Relaxed surfaces of YLu3N4 (P63/mmc)

Miller indices refer to the conventional cell with roughly a = 7.9 Å, c = 4.8 Å. A slab's termination, or an adsorbate's site, needn't be the most stable one. Unless it was free, the lattice is the bulk crystal's, which may come from another functional.

A (0001) slab (18 Lu, 24 N and 6 Y atoms), relaxed in r2SCAN:
48
Lattice="7.8544 0 0 -3.9272 6.8021 0 0 0 27.2569" pbc="T T F"
Y 3.927 2.267 7.649
Lu 0 2.254 7.723
N 0 4.535 7.725
Lu -1.975 5.675 7.723
Lu 1.975 5.675 7.723
N 1.931 1.115 7.763
N 5.923 1.115 7.763
N 3.927 4.572 7.763
Lu 1.956 1.129 10.039
Lu 5.898 1.129 10.039
N 0 2.231 10.023
N 3.927 2.267 10.005
Lu 3.927 4.544 10.039
N -1.995 5.687 10.023
N 1.995 5.687 10.023
Y 0 4.535 10.051
N 1.929 1.114 12.444
N 5.925 1.114 12.444
Lu 0 2.248 12.434
Y 3.927 2.267 12.429
N 0 4.535 12.446
N 3.927 4.574 12.444
Lu -1.981 5.678 12.434
Lu 1.981 5.678 12.434
Lu 1.947 1.124 14.823
Lu 5.908 1.124 14.823
N 0 2.228 14.813
N 3.927 2.267 14.811
Y 0 4.535 14.828
Lu 3.927 4.554 14.823
N -1.998 5.688 14.813
N 1.998 5.688 14.813
N 1.932 1.115 17.234
N 5.923 1.115 17.234
Lu 0 2.259 17.218
Y 3.927 2.267 17.206
N 3.927 4.571 17.234
Lu -1.971 5.673 17.218
Lu 1.971 5.673 17.218
N 0 4.535 17.252
Lu 1.952 1.127 19.533
Lu 5.902 1.127 19.533
N 0 2.23 19.494
N 3.927 2.267 19.532
Lu 3.927 4.548 19.533
N -1.996 5.687 19.494
N 1.996 5.687 19.494
Y 0 4.535 19.608

A (10-10) slab (12 Lu, 16 N and 4 Y atoms), relaxed in r2SCAN:
32
Lattice="4.7827 0 0 0 7.8544 0 0 0 26.6368" pbc="T T F"
Lu 1.196 0 7.736
N 3.587 0 7.742
Y 1.196 3.927 7.685
N 3.587 3.927 7.805
N 1.196 1.933 8.783
Lu 3.587 1.945 8.79
N 1.196 5.921 8.783
Lu 3.587 5.909 8.79
N 3.587 1.924 11.047
N 3.587 5.931 11.047
Lu 1.196 1.947 11.052
Lu 1.196 5.907 11.052
N 1.196 0 12.144
Lu 3.587 0 12.17
N 1.196 3.927 12.174
Y 3.587 3.927 12.175
Y 1.196 0 14.462
N 3.587 0 14.463
Lu 1.196 3.927 14.467
N 3.587 3.927 14.493
N 1.196 2.003 15.59
Lu 3.587 1.98 15.585
N 1.196 5.851 15.59
Lu 3.587 5.875 15.585
Lu 1.196 1.982 17.847
Lu 1.196 5.872 17.847
N 3.587 1.994 17.854
N 3.587 5.861 17.854
N 1.196 0 18.832
N 1.196 3.927 18.894
Lu 3.587 3.927 18.901
Y 3.587 0 18.952
